Relaxed point defects in In7Ir8Rb15O30 (C2/m)

Each is one defect in a periodic cell, named by the atoms that it adds and removes. Nearby atoms may have rearranged, and its site needn't be the most stable one. Unless it was free, the lattice is the bulk crystal's, which may come from another functional.

One Ir vacancy (In7Ir7O30Rb15, charge -3), loosely relaxed in r2SCAN:
59
Lattice="7.6677 0 -6.0934 0.9588 8.3216 6.0999 0.9588 -8.3216 6.0999" pbc="T T T"
Rb 6.694 -1.664 -3.195
Rb 6.763 1.776 -2.977
O 7.721 -3.327 -0.971
O 4.743 -1.666 -1.044
O 7.726 -0.007 -0.998
O 4.736 1.653 -1.02
O 1.977 0.006 -0.948
O 7.775 3.336 -0.944
In 5.748 -3.33 0.005
Ir 2.877 -1.655 -0.002
In 5.765 0.011 0.004
Ir 2.863 1.664 -0.005
In 5.751 3.434 -0.006
In 8.513 8.263 0.048
O 6.763 -5.016 1.003
O 3.804 -3.259 1.045
O 1.037 -1.747 1.005
O 3.771 0 0.97
O 0.998 1.731 0.963
O 3.781 3.282 1.033
O 6.789 -1.667 1.057
O 6.785 1.629 1.052
O 6.88 4.827 1.136
Rb 4.837 5.043 2.941
Rb 4.757 -5.107 2.98
Rb 1.881 -3.374 3.05
Rb 1.888 0.016 2.995
Rb 4.761 1.706 2.974
Rb 1.886 3.395 3.015
Rb 7.698 -3.285 3.145
Rb 4.82 -1.616 3.118
Rb 7.734 3.244 3.096
Rb 7.665 -0.047 3.215
O 5.623 -3.516 4.842
O 2.772 -1.669 4.983
O 5.697 0.241 4.987
O 2.773 1.667 5.023
O 5.758 3.298 5.021
O 2.825 -5.07 5.127
O 8.786 -1.764 5.102
O 2.882 5.066 5.119
O 8.59 1.727 5.155
Ir 0.96 -4.996 6.102
In 3.882 -3.296 6.055
Ir 0.96 -1.664 6.077
In 3.9 -0.051 6.073
Ir 0.961 1.644 6.096
Ir 6.71 1.693 6.114
In 3.823 3.312 6.057
Ir 0.989 4.968 6.141
O 1.842 -3.326 7.024
O 1.849 -0.006 7.038
O 4.822 1.68 7.115
O 1.882 3.253 7.097
O 4.562 -1.694 7.262
O 7.707 0.272 7.287
Rb 5.75 -0.038 9.075
Rb 2.834 -1.666 9.206
Rb 2.861 1.608 9.199

One Ir vacancy (In7Ir7O30Rb15, charge -2, atomic moments summing to 0.9 μB), loosely relaxed in r2SCAN:
59
Lattice="7.6677 0 -6.0934 0.9588 8.3216 6.0999 0.9588 -8.3216 6.0999" pbc="T T T"
Rb 6.694 -1.647 -3.159
Rb 6.759 1.765 -2.969
O 7.715 -3.327 -0.968
O 4.728 -1.674 -1.04
O 7.725 -0.002 -0.991
O 4.731 1.65 -1.021
O 1.971 0.003 -0.949
O 7.77 3.345 -0.95
In 5.744 -3.324 0.007
Ir 2.869 -1.658 0
In 5.759 0.011 0.006
Ir 2.863 1.661 -0.003
Ir 8.624 1.65 0
In 5.747 3.422 -0.012
In 8.547 8.276 0.045
O 6.75 -5.043 0.987
O 3.796 -3.265 1.037
O 1.022 -1.747 1.012
O 3.765 -0.008 0.967
O 6.783 1.64 1.048
O 0.992 1.729 0.961
O 3.788 3.278 1.03
O 6.787 -1.668 1.052
O 6.936 4.827 1.128
Rb 4.841 5.035 2.94
Rb 4.748 -5.1 3.001
Rb 1.89 0.019 3.005
Rb 4.75 1.693 2.961
Rb 1.886 3.387 3.003
Rb 1.882 -3.367 3.067
Rb 7.69 -3.3 3.116
Rb 4.82 -1.617 3.119
Rb 7.729 3.24 3.111
Rb 7.676 -0.053 3.177
O 5.64 -3.506 4.856
O 2.779 -1.66 4.993
O 5.732 0.284 5.007
O 2.781 1.674 5.037
O 5.768 3.269 5.042
O 2.823 -5.07 5.134
O 8.823 -1.797 5.116
O 8.588 1.712 5.149
O 2.857 5.066 5.127
Ir 0.958 -4.997 6.098
In 3.886 -3.295 6.057
Ir 0.959 -1.663 6.077
In 3.892 -0.047 6.085
Ir 6.715 1.68 6.115
In 3.825 3.311 6.063
Ir 0.978 4.975 6.137
O 1.839 -3.33 7.017
O 1.842 0.002 7.037
O 4.839 1.676 7.12
O 1.86 3.281 7.081
O 7.684 0.294 7.243
O 4.58 -1.687 7.256
Rb 5.743 -0.039 9.098
Rb 2.825 -1.664 9.169
Rb 2.862 1.621 9.191

One In vacancy (In6Ir8O30Rb15, charge -3), loosely relaxed in r2SCAN:
59
Lattice="7.6677 0 -6.0934 0.9588 8.3216 6.0999 0.9588 -8.3216 6.0999" pbc="T T T"
Rb 3.853 -0.002 -2.896
Rb 6.681 -1.598 -2.84
Rb 6.683 1.589 -2.824
O 4.596 -1.872 -1.138
O 4.595 1.87 -1.138
O 1.909 -0.002 -1.008
O 7.891 -0.004 -0.958
O 7.78 -3.309 -0.949
O 7.78 3.306 -0.946
Ir 8.616 -4.993 0.013
In 5.759 -3.225 0.012
Ir 2.835 -1.663 -0.034
Ir 2.835 1.661 -0.035
In 5.757 3.222 0.015
Ir 8.618 4.99 0.015
O 3.623 -0.001 0.936
O 6.736 -5.07 0.982
O 3.744 -3.255 1.025
O 0.939 -1.714 0.982
O 0.938 1.711 0.981
O 3.743 3.251 1.028
O 6.735 5.064 0.983
O 6.927 -1.852 1.155
O 6.925 1.846 1.154
Rb 4.84 -1.562 2.829
Rb 4.839 1.558 2.833
Rb 7.673 -0.003 2.932
Rb 4.778 -4.916 2.972
Rb 1.875 -3.272 3.032
Rb 1.893 -0.002 2.992
Rb 1.872 3.266 3.031
Rb 4.773 4.912 2.977
Rb 7.74 -3.422 3.115
Rb 7.741 3.415 3.115
O 2.865 -1.652 5.006
O 2.864 1.648 5.007
O 2.809 -5.018 5.092
O 5.804 -3.239 5.064
O 8.576 -1.724 5.133
O 5.838 -0.003 5.128
O 8.577 1.719 5.13
O 5.804 3.235 5.062
O 2.809 5.014 5.093
In 3.846 -3.327 6.052
Ir 0.996 -1.663 6.119
Ir 6.715 -1.663 6.12
In 3.859 -0.002 6.061
In 9.543 -0.002 6.137
Ir 0.995 1.657 6.119
Ir 6.717 1.659 6.118
In 3.846 3.322 6.052
O 1.888 -3.369 7.084
O 1.926 -0.002 7.093
O 7.59 -0.002 7.127
O 1.888 3.363 7.084
O 4.85 -1.669 7.153
O 4.852 1.664 7.151
Rb 2.857 -1.696 9.175
Rb 2.859 1.691 9.175

One In vacancy (In6Ir8O30Rb15, charge -2, atomic moments summing to 0.9 μB), loosely relaxed in r2SCAN:
59
Lattice="7.6677 0 -6.0934 0.9588 8.3216 6.0999 0.9588 -8.3216 6.0999" pbc="T T T"
Rb 6.67 -1.608 -2.87
Rb 3.847 -0.002 -2.92
Rb 6.671 1.601 -2.863
O 4.584 -1.865 -1.127
O 4.582 1.863 -1.127
O 7.777 -3.3 -0.953
O 1.914 -0.002 -1.01
O 7.777 3.296 -0.952
O 7.926 -0.003 -0.93
Ir 8.618 -4.99 0.009
In 5.755 -3.235 0.01
Ir 2.84 -1.658 -0.033
Ir 2.84 1.654 -0.032
In 5.755 3.231 0.01
Ir 8.618 4.985 0.009
O 3.59 -0.002 0.916
O 6.74 -5.062 0.974
O 3.746 -3.244 1.029
O 0.948 -1.717 0.976
O 0.947 1.713 0.976
O 3.746 3.24 1.029
O 6.74 5.057 0.974
O 6.941 -1.847 1.144
O 6.939 1.841 1.143
Rb 4.847 -1.566 2.855
Rb 4.846 1.562 2.856
Rb 4.781 -4.917 2.967
Rb 1.875 -3.289 3.029
Rb 1.891 -0.002 2.993
Rb 7.678 -0.002 2.97
Rb 1.874 3.283 3.029
Rb 4.779 4.913 2.969
Rb 7.739 -3.415 3.122
Rb 7.74 3.41 3.122
O 2.843 -1.648 5.018
O 2.842 1.644 5.018
O 2.829 -5.026 5.107
O 5.803 -3.24 5.066
O 8.582 -1.727 5.138
O 5.837 -0.003 5.135
O 8.582 1.722 5.137
O 5.803 3.236 5.065
O 2.829 5.022 5.107
In 3.85 -3.326 6.054
Ir 0.984 -1.654 6.12
Ir 6.718 -1.665 6.119
In 3.861 -0.002 6.071
In 9.543 -0.002 6.133
Ir 0.984 1.649 6.12
Ir 6.718 1.661 6.119
In 3.85 3.322 6.054
O 1.87 -3.343 7.064
O 4.851 -1.672 7.145
O 1.915 -0.002 7.101
O 7.591 -0.002 7.123
O 4.851 1.668 7.145
O 1.87 3.338 7.064
Rb 2.862 -1.696 9.181
Rb 2.862 1.692 9.181

One interstitial O atom (In7Ir8O31Rb15, charge -2), loosely relaxed in r2SCAN:
61
Lattice="7.6677 0 -6.0934 0.9588 8.3216 6.0999 0.9588 -8.3216 6.0999" pbc="T T T"
In 7.64 0 -5.742
O 7.495 -0.001 -3.708
Rb 3.985 0 -3.078
Rb 6.596 -2.009 -2.99
Rb 6.597 2.008 -2.989
O 4.766 -1.666 -1.026
O 1.982 0 -0.967
O 4.765 1.667 -1.026
O 7.756 -3.28 -0.892
O 7.756 3.281 -0.892
O 7.797 0.001 -0.807
In 5.754 -3.315 0.01
Ir 2.886 -1.667 -0.046
In 5.795 0.001 -0.01
Ir 2.887 1.667 -0.045
In 5.754 3.316 0.011
Ir 8.64 -1.66 0.111
Ir 8.639 1.661 0.111
O 6.718 -5.067 0.888
O 1.075 -1.827 0.875
O 3.781 0 0.907
O 1.075 1.828 0.874
O 6.718 5.067 0.887
O 3.806 -3.264 1.047
O 3.806 3.264 1.047
O 6.773 -1.671 1.121
O 6.772 1.671 1.122
Rb 4.739 -4.999 3.035
Rb 4.784 -1.648 3.042
Rb 4.783 1.649 3.042
Rb 4.738 4.999 3.036
Rb 1.846 -3.251 3.052
Rb 7.742 -3.262 3.095
Rb 2.075 0.001 3.099
Rb 1.846 3.251 3.052
Rb 7.742 3.262 3.095
Rb 7.712 0 3.167
O 5.75 -3.338 5.003
O 5.75 3.339 5.002
O 2.865 -5.015 5.105
O 2.791 -1.678 5.135
O 5.726 0 5.058
O 2.79 1.679 5.136
O 2.865 5.015 5.104
O 8.617 -1.7 5.153
O 8.617 1.701 5.153
Ir 6.681 -1.662 6.008
Ir 6.681 1.663 6.008
Ir 0.974 -4.983 6.076
In 3.837 -3.335 6.11
In 3.812 0 6.138
In 3.837 3.336 6.109
Ir 0.975 4.984 6.076
O 7.405 0.001 6.903
O 1.875 -3.358 7.109
O 4.86 -1.675 7.118
O 4.86 1.676 7.117
O 1.876 3.358 7.109
O 1.89 0.001 7.187
Rb 2.896 -1.651 9.273
Rb 2.897 1.652 9.274

One interstitial O atom (In7Ir8O31Rb15, charge -1, atomic moments summing to 1 μB), loosely relaxed in r2SCAN:
61
Lattice="7.6677 0 -6.0934 0.9588 8.3216 6.0999 0.9588 -8.3216 6.0999" pbc="T T T"
In 7.648 0 -5.762
O 7.488 0 -3.746
Rb 3.969 0 -3.065
Rb 6.594 -2.005 -2.972
Rb 6.594 2.005 -2.971
O 4.75 -1.671 -1.016
O 2.013 0 -0.961
O 4.749 1.671 -1.016
O 7.756 -3.287 -0.889
O 7.756 3.288 -0.889
O 7.802 0 -0.818
In 5.755 -3.32 0.018
Ir 2.883 -1.665 -0.045
In 5.793 0 -0.008
Ir 2.882 1.666 -0.045
In 5.755 3.321 0.018
Ir 8.639 -1.66 0.094
Ir 8.639 1.661 0.094
O 6.723 -5.072 0.901
O 1.08 -1.835 0.879
O 3.769 0 0.904
O 1.081 1.836 0.879
O 6.723 5.073 0.9
O 3.789 -3.254 1.038
O 3.789 3.255 1.037
O 6.777 -1.67 1.108
O 6.777 1.67 1.108
Rb 4.741 -4.984 3.037
Rb 4.786 -1.646 3.04
Rb 4.785 1.647 3.04
Rb 4.74 4.985 3.038
Rb 1.845 -3.261 3.057
Rb 7.744 -3.261 3.087
Rb 2.065 0.001 3.102
Rb 1.845 3.261 3.057
Rb 7.744 3.261 3.087
Rb 7.714 0 3.155
O 5.773 -3.314 5.023
O 5.773 3.315 5.022
O 2.864 -5.02 5.107
O 2.791 -1.677 5.134
O 5.741 0.001 5.066
O 2.791 1.679 5.134
O 2.864 5.021 5.107
O 8.615 -1.698 5.159
O 8.616 1.698 5.159
Ir 6.692 -1.658 6.025
Ir 6.692 1.659 6.025
Ir 0.975 -4.983 6.082
In 3.836 -3.335 6.108
In 3.814 0.001 6.132
In 3.836 3.336 6.108
Ir 0.975 4.983 6.082
O 7.369 0.001 6.922
O 1.867 -3.349 7.097
O 4.875 -1.675 7.111
O 4.874 1.676 7.111
O 1.866 3.35 7.097
O 1.881 0.001 7.168
Rb 2.894 -1.65 9.261
Rb 2.895 1.651 9.262

One interstitial Rb atom (In7Ir8O30Rb16, charge +1), loosely relaxed in r2SCAN:
61
Lattice="7.6677 0 -6.0934 0.9588 8.3216 6.0999 0.9588 -8.3216 6.0999" pbc="T T T"
Rb 6.786 1.564 -3.099
O 4.716 -1.686 -1.057
O 4.766 1.65 -1.073
O 1.963 -0.029 -0.998
O 7.738 3.27 -0.958
O 7.79 -3.296 -0.863
O 7.777 0.012 -0.795
Ir 2.885 1.64 -0.074
In 5.78 -3.316 0.005
Ir 2.876 -1.674 -0.036
In 5.787 -0.015 0.013
In 5.735 3.279 -0.024
Ir 8.612 4.971 -0.033
Ir 8.653 -1.665 0.206
O 3.819 -0.019 0.844
O 6.687 5.002 0.806
O 0.988 -1.749 0.894
O 1.007 1.72 0.901
O 6.777 -5.079 0.953
O 3.84 -3.251 0.985
O 3.784 3.187 1.036
O 6.755 -1.678 1.127
O 6.814 1.685 1.074
Rb 6.809 6.583 2.674
Rb 2.353 0.564 2.777
Rb 2.211 -3.772 2.919
Rb 4.963 -5.039 2.998
Rb 7.774 3.451 3.044
Rb 4.611 -8.183 3.09
Rb 7.673 -3.345 3.066
Rb 4.733 -1.623 3.059
Rb 7.693 -0.024 3.1
Rb 5.057 1.684 3.091
Rb 1.772 3.451 3.108
Rb 4.554 4.819 3.115
Rb 0.749 -1.53 3.485
O 5.739 -3.284 5.013
O 5.827 3.3 5.049
O 2.872 -5.073 5.131
O 2.773 -1.669 5.134
O 8.593 -1.745 5.077
O 5.789 0.016 5.112
O 2.823 1.688 5.09
O 8.597 1.744 5.115
O 2.827 5.046 5.142
Ir 6.688 -1.675 5.986
Ir 0.982 -5.002 6.098
In 3.844 -3.35 6.103
In 3.834 0.006 6.113
In 9.573 -0.021 6.07
Ir 6.725 1.677 6.068
In 3.859 3.323 6.071
Ir 0.982 1.677 6.15
O 7.563 0.013 6.978
O 1.861 3.345 7.041
O 1.882 -3.366 7.117
O 4.905 -1.69 7.132
O 4.869 1.701 7.116
O 1.898 0.027 7.162
Rb 2.853 -1.677 9.165
Rb 2.799 1.589 9.215

One interstitial Ir atom (In7Ir9O30Rb15, charge +3), loosely relaxed in r2SCAN:
61
Lattice="7.6677 0 -6.0934 0.9588 8.3216 6.0999 0.9588 -8.3216 6.0999" pbc="T T T"
Rb 6.803 1.663 -3.141
Rb 6.639 -1.67 -2.97
O 4.243 -1.706 -1.165
O 4.696 1.861 -1.13
O 1.906 -0.014 -1.005
O 7.946 -0.026 -0.962
O 7.884 -3.324 -0.897
O 7.745 3.308 -0.934
In 6.039 0.574 -0.265
In 5.91 -3.829 -0.194
Ir 2.865 1.631 -0.052
Ir 2.673 -1.685 0.001
In 5.751 3.486 0.043
Ir 8.577 4.983 0.044
Ir 5.254 -1.568 0.491
O 3.57 -0.042 0.914
O 1.041 1.706 0.932
O 6.837 -5.19 1.045
O 3.593 -3.282 1.022
O 0.892 -1.731 1.009
O 3.782 3.197 1.012
O 6.734 5.105 1.043
O 6.869 1.84 1.117
O 7.037 -1.678 1.171
Rb 4.779 -4.903 2.972
Rb 1.894 -0.025 3.007
Rb 4.765 1.54 2.955
Rb 7.763 3.358 3.022
Rb 4.737 4.904 2.99
Rb 7.713 -3.371 3.148
Rb 1.86 -3.33 3.055
Rb 1.894 3.314 3.074
Rb 7.681 0.049 3.164
Rb 4.735 -1.64 3.372
O 5.747 3.073 4.967
O 5.789 -3.21 5.13
O 2.749 -1.682 5.119
O 2.814 1.634 5.061
O 2.747 5.059 5.137
O 2.868 -5.058 5.175
O 8.55 -1.738 5.188
O 5.817 -0.006 5.192
O 8.619 1.722 5.17
Ir 1.02 -5.019 6.131
In 9.545 -0.011 6.104
Ir 6.726 1.574 6.136
Ir 1.025 1.694 6.122
In 3.79 3.298 6.076
In 3.838 -3.341 6.156
Ir 1.014 -1.667 6.182
Ir 6.704 -1.637 6.174
In 3.833 0.007 6.153
O 1.861 -3.335 7.106
O 1.861 0.004 7.106
O 7.611 -0.009 7.137
O 4.865 1.68 7.124
O 1.832 3.335 7.062
O 4.841 -1.67 7.165
Rb 5.719 0.073 9.116
Rb 2.834 -1.67 9.184
Rb 2.877 1.693 9.187

One interstitial Ir atom (In7Ir9O30Rb15, charge +1), loosely relaxed in r2SCAN:
61
Lattice="7.6677 0 -6.0934 0.9588 8.3216 6.0999 0.9588 -8.3216 6.0999" pbc="T T T"
In 7.643 -0.001 -5.969
Rb 6.713 -1.665 -3.031
Rb 6.713 1.664 -3.031
O 4.575 -1.8 -1.163
O 8.093 -0.001 -1.19
O 4.575 1.799 -1.163
O 1.825 -0.001 -1.013
O 7.762 -3.277 -0.922
O 7.762 3.277 -0.922
In 5.171 -0.001 -0.336
In 5.713 -3.34 0.009
Ir 2.725 -1.698 -0.047
Ir 2.724 1.697 -0.048
In 5.713 3.337 0.01
Ir 8.588 -4.939 0.084
Ir 8.588 4.938 0.084
O 3.512 0 0.9
O 6.697 -5.014 1.035
O 3.738 -3.211 0.999
O 0.945 -1.764 1.001
O 0.945 1.763 1.001
O 3.738 3.21 0.998
O 6.696 5.012 1.035
Ir 7.089 -0.001 1.088
O 6.948 -1.954 1.196
O 6.949 1.952 1.196
Rb 1.986 -0.001 2.933
Rb 4.738 -4.899 3.01
Rb 1.88 -3.303 3.039
Rb 4.837 -1.606 3.037
Rb 4.838 1.604 3.036
Rb 1.881 3.301 3.038
Rb 4.739 4.898 3.011
Rb 7.747 -3.401 3.206
Rb 7.747 3.399 3.206
Rb 7.88 -0.001 3.67
O 2.788 -1.668 5.04
O 2.788 1.666 5.04
O 5.791 -3.244 5.111
O 5.791 3.241 5.11
O 2.763 -4.983 5.151
O 5.815 -0.001 5.24
O 2.763 4.982 5.152
O 8.592 -1.801 5.292
O 8.592 1.8 5.292
In 3.821 -3.324 6.102
Ir 1.022 -1.672 6.106
In 3.855 -0.001 6.085
Ir 1.022 1.672 6.105
In 3.822 3.323 6.102
Ir 6.705 -1.68 6.195
Ir 6.705 1.679 6.195
O 1.851 -3.287 7.105
O 4.816 -1.7 7.149
O 1.978 -0.001 7.088
O 4.815 1.698 7.149
O 1.852 3.286 7.105
O 7.582 -0.001 7.162
Rb 5.638 0 9.034
Rb 2.849 -1.713 9.202
Rb 2.848 1.712 9.201

One interstitial Ir atom (In7Ir9O30Rb15, charge +2, atomic moments summing to 1 μB), loosely relaxed in r2SCAN:
61
Lattice="7.6677 0 -6.0934 0.9588 8.3216 6.0999 0.9588 -8.3216 6.0999" pbc="T T T"
Rb 6.802 1.656 -3.12
Rb 6.627 -1.674 -2.951
O 4.208 -1.708 -1.2
O 4.713 1.855 -1.121
O 1.901 -0.005 -1.003
O 7.929 -0.024 -0.965
O 7.903 -3.33 -0.921
O 7.745 3.313 -0.937
In 5.966 -3.855 -0.204
In 6.022 0.537 -0.228
Ir 2.669 -1.672 0.008
Ir 2.851 1.651 -0.047
In 5.748 3.477 0.035
Ir 8.577 4.985 0.043
Ir 5.23 -1.631 0.444
O 3.57 -0.019 0.945
O 3.567 -3.274 1.038
O 0.885 -1.727 1.023
O 1.037 1.692 0.956
O 3.779 3.213 1.015
O 6.732 5.1 1.044
O 6.842 -5.201 1.069
O 6.857 1.837 1.123
O 7.026 -1.67 1.18
Rb 4.759 -8.232 3.018
Rb 4.78 -4.903 2.974
Rb 1.888 -0.028 3.015
Rb 4.757 1.541 2.953
Rb 7.768 3.355 3.015
Rb 4.739 4.893 2.983
Rb 7.717 -3.368 3.137
Rb 1.857 -3.319 3.06
Rb 1.891 3.311 3.071
Rb 7.683 0.049 3.162
Rb 4.744 -1.634 3.339
O 5.749 3.072 4.961
O 2.87 -5.029 5.139
O 5.786 -3.215 5.117
O 2.767 -1.671 5.109
O 2.816 1.641 5.059
O 2.741 5.061 5.133
O 8.557 -1.731 5.184
O 5.811 -0.01 5.186
O 8.621 1.714 5.168
Ir 1.039 -5.03 6.136
In 3.837 -3.334 6.143
In 9.544 -0.009 6.119
Ir 6.728 1.568 6.138
Ir 1.023 1.698 6.123
In 3.8 3.309 6.073
Ir 1.023 -1.67 6.18
Ir 6.706 -1.641 6.167
In 3.831 0.008 6.15
O 1.878 -3.341 7.114
O 1.871 0.014 7.114
O 4.862 1.682 7.123
O 1.847 3.341 7.065
O 4.839 -1.669 7.17
O 7.613 -0.016 7.151
Rb 2.839 -1.665 9.184
Rb 2.878 1.7 9.194

One interstitial In atom (In8Ir8O30Rb15, charge +3), loosely relaxed in r2SCAN:
61
Lattice="7.6677 0 -6.0934 0.9588 8.3216 6.0999 0.9588 -8.3216 6.0999" pbc="T T T"
Rb 6.729 -1.712 -3.093
Rb 6.729 1.71 -3.092
O 4.613 -1.806 -1.126
O 4.614 1.8 -1.123
O 7.796 -3.384 -0.957
O 1.931 -0.002 -0.975
O 7.709 -0.003 -1.028
O 7.797 3.383 -0.959
In 5.259 -0.004 -0.439
In 5.727 -3.419 -0.015
Ir 2.82 -1.678 -0.007
Ir 2.82 1.676 -0.008
In 5.727 3.416 -0.017
In 0.048 0 0.132
O 6.755 -5.048 1.003
O 3.798 -3.232 1.004
O 1.022 -1.748 1.006
O 3.664 -0.001 0.951
O 1.023 1.746 1.006
O 3.797 3.229 1.002
O 6.755 5.046 1.002
O 6.897 -1.959 1.073
In 7.357 0.002 1.111
O 6.899 1.962 1.076
Rb 4.788 -4.929 2.994
Rb 1.928 -3.352 3.021
Rb 4.814 -1.626 3.039
Rb 1.897 -0.001 3.036
Rb 4.813 1.625 3.039
Rb 1.928 3.351 3.02
Rb 4.788 4.926 2.992
Rb 7.772 -3.366 3.141
Rb 7.773 3.367 3.143
Rb 7.772 -0.001 3.758
O 2.845 -1.667 5.023
O 2.845 1.666 5.022
O 5.82 -3.213 5.071
O 5.821 3.211 5.071
O 2.829 -5.057 5.172
O 2.829 5.055 5.171
O 8.627 -1.758 5.274
O 5.792 0 5.252
O 8.626 1.756 5.274
Ir 1.055 -1.81 5.991
Ir 1.056 1.81 5.991
In 3.875 -3.338 6.077
In 3.845 -0.001 6.11
In 3.876 3.336 6.077
Ir 0.973 -5.001 6.153
Ir 6.729 -1.659 6.182
Ir 6.73 1.657 6.183
Ir 0.973 4.999 6.153
O 1.896 -3.328 7.034
O 1.896 3.327 7.033
O 4.836 -1.697 7.136
O 1.87 0 7.082
O 4.835 1.696 7.136
O 7.619 -0.001 7.151
Rb 5.674 0 9.011
Rb 2.879 -1.688 9.209
Rb 2.879 1.687 9.21

One interstitial In atom (In8Ir8O30Rb15, charge +1), loosely relaxed in r2SCAN:
61
Lattice="7.6677 0 -6.0934 0.9588 8.3216 6.0999 0.9588 -8.3216 6.0999" pbc="T T T"
Rb 6.793 1.537 -3.102
O 4.776 -1.676 -1.083
O 4.77 1.653 -1.089
O 1.973 -0.012 -1.037
O 7.747 3.235 -0.972
O 7.782 -3.246 -0.78
O 7.762 -0.022 -0.683
Ir 2.88 -1.67 -0.09
Ir 2.878 1.654 -0.108
In 5.758 -3.313 0.016
In 5.755 -0.012 0.028
In 5.736 3.273 -0.04
Ir 8.637 -1.671 0.407
O 1.005 -1.759 0.844
O 3.802 -0.013 0.806
O 6.689 4.993 0.76
O 3.838 -3.239 0.946
O 1.002 1.737 0.86
O 6.766 -5.08 0.953
O 3.787 3.192 1.016
O 6.802 1.695 1.086
O 6.726 -1.679 1.218
Rb 7.03 6.591 2.6
Rb 2.262 0.473 2.682
Rb 2.122 -3.658 2.782
Rb 4.905 -5.032 3.008
Rb 7.781 3.468 3.048
Rb 7.67 -3.393 3.114
Rb 4.682 -1.62 3.08
Rb 4.991 1.697 3.08
Rb 1.831 3.403 3.11
Rb 4.637 4.893 3.065
Rb 7.68 0.023 3.153
In 0.809 -1.492 3.996
O 5.717 -3.274 5.011
O 5.83 3.308 5.032
O 2.855 -5.03 5.117
O 8.584 -1.739 5.067
O 5.767 0.019 5.108
O 2.804 1.642 5.083
O 8.605 1.771 5.117
O 2.849 5.032 5.108
O 2.716 -1.663 5.214
Ir 6.68 -1.668 5.978
In 3.864 3.312 6.034
Ir 0.953 4.969 6.016
Ir 0.979 -4.989 6.11
In 3.842 -3.363 6.117
In 3.834 0.022 6.14
Ir 6.723 1.681 6.052
Ir 0.982 1.675 6.176
O 7.559 0.024 6.947
O 1.857 3.341 6.996
O 4.882 -1.685 7.101
O 4.872 1.71 7.108
O 1.891 -3.38 7.187
O 1.905 0.039 7.241
Rb 2.872 -1.678 9.212
Rb 5.648 0.079 9.15
Rb 2.843 1.64 9.226
In 1.915 -0.025 12.16

One interstitial In atom (In8Ir8O30Rb15, charge +2, atomic moments summing to 0.9 μB), loosely relaxed in r2SCAN:
61
Lattice="7.6677 0 -6.0934 0.9588 8.3216 6.0999 0.9588 -8.3216 6.0999" pbc="T T T"
Rb 6.725 -1.706 -3.07
Rb 6.725 1.704 -3.069
O 4.613 -1.794 -1.138
O 4.614 1.791 -1.136
O 7.813 -3.38 -0.982
O 1.902 -0.001 -0.985
O 7.736 -0.002 -1.025
O 7.814 3.379 -0.983
In 5.216 -0.002 -0.359
In 5.741 -3.41 -0.022
Ir 2.794 -1.687 -0.018
Ir 2.794 1.686 -0.018
In 5.741 3.408 -0.022
In 0.044 -0.001 0.151
O 6.748 -5.054 1.009
O 3.792 -3.236 0.987
O 1.01 -1.749 1.023
O 3.59 0 0.965
O 1.01 1.747 1.023
O 3.792 3.234 0.987
O 6.748 5.051 1.009
O 6.963 -2.051 1.068
In 7.275 0.001 1.116
O 6.965 2.052 1.069
Rb 4.79 -4.923 2.991
Rb 1.936 -3.34 3.015
Rb 4.836 -1.621 3.009
Rb 4.836 1.619 3.009
Rb 1.937 3.338 3.015
Rb 4.789 4.921 2.99
Rb 1.894 -0.001 3.051
Rb 7.786 -3.374 3.153
Rb 7.787 3.372 3.155
Rb 7.809 -0.002 3.767
O 2.863 -1.655 5.009
O 2.864 1.654 5.008
O 2.823 -5.037 5.145
O 5.824 -3.213 5.07
O 5.824 3.211 5.07
O 2.823 5.036 5.145
O 5.793 -0.001 5.247
O 8.627 -1.762 5.287
O 8.627 1.76 5.287
Ir 1.06 -1.803 5.998
Ir 1.061 1.802 5.997
In 3.871 -3.331 6.066
In 3.836 -0.001 6.106
In 3.872 3.329 6.066
Ir 0.975 -4.995 6.155
Ir 6.726 -1.66 6.188
Ir 6.726 1.658 6.187
Ir 0.974 4.993 6.155
O 1.906 -3.33 7.037
O 1.907 3.328 7.037
O 4.832 -1.695 7.142
O 1.852 -0.001 7.092
O 4.831 1.693 7.142
O 7.612 -0.001 7.161
Rb 5.67 0 9.03
Rb 2.873 -1.695 9.201
Rb 2.872 1.693 9.201

O in place of one Rb atom (In7Ir8O31Rb14, charge -1), loosely relaxed in r2SCAN:
60
Lattice="7.6677 0 -6.0934 0.9588 8.3216 6.0999 0.9588 -8.3216 6.0999" pbc="T T T"
Rb 6.754 1.697 -3.051
Rb 6.769 -1.662 -3.048
Rb 3.844 0.007 -3.028
O 7.76 -3.295 -0.951
O 4.735 -1.684 -1.028
O 7.763 0.028 -0.983
O 1.937 0.063 -1.046
O 4.758 1.679 -0.998
O 7.724 3.335 -0.935
Ir 2.818 -1.599 -0.092
In 8.607 -8.292 0.007
Ir 8.625 -4.961 0.018
In 5.762 -0.006 0.043
Ir 2.863 1.681 -0.022
Ir 8.626 1.671 0.011
Ir 8.621 4.999 0.015
In 5.799 -3.253 0.114
In 5.758 3.333 0.062
O 3.591 -3.149 0.933
O 0.986 -1.698 0.926
O 3.723 0.016 0.87
O 6.743 -5.029 0.99
O 6.885 -1.59 0.992
O 0.996 1.737 0.956
O 6.769 5.061 1.03
O 6.804 1.677 1.089
O 3.788 3.232 1.075
O 4.593 -2.701 2.001
Rb 2.024 -0.095 2.983
Rb 1.83 3.343 3.026
Rb 4.782 -5.044 3.144
Rb 2.014 -3.27 3.091
Rb 7.502 -3.243 3.068
Rb 7.593 -0.057 3.136
Rb 4.796 1.436 3.055
Rb 7.715 3.356 3.107
Rb 4.795 4.958 3.077
O 2.783 1.643 5.02
O 2.831 -5.02 5.148
O 2.854 -1.654 5.084
O 5.78 3.293 5.142
O 2.815 5.035 5.108
O 5.818 -3.246 5.174
O 8.571 -1.722 5.178
O 5.837 0.003 5.233
O 8.57 1.75 5.164
In 3.787 3.26 6.038
In 3.858 -3.301 6.086
Ir 0.998 -1.629 6.08
In 3.847 -0.032 6.095
Ir 6.723 -1.652 6.187
Ir 6.71 1.685 6.153
O 1.847 -3.298 7.068
O 1.861 0.024 7.077
O 7.62 0.036 7.132
O 1.857 3.342 7.062
O 4.856 -1.671 7.216
O 4.832 1.696 7.155
Rb 2.803 -1.68 9.173
Rb 2.817 1.702 9.168
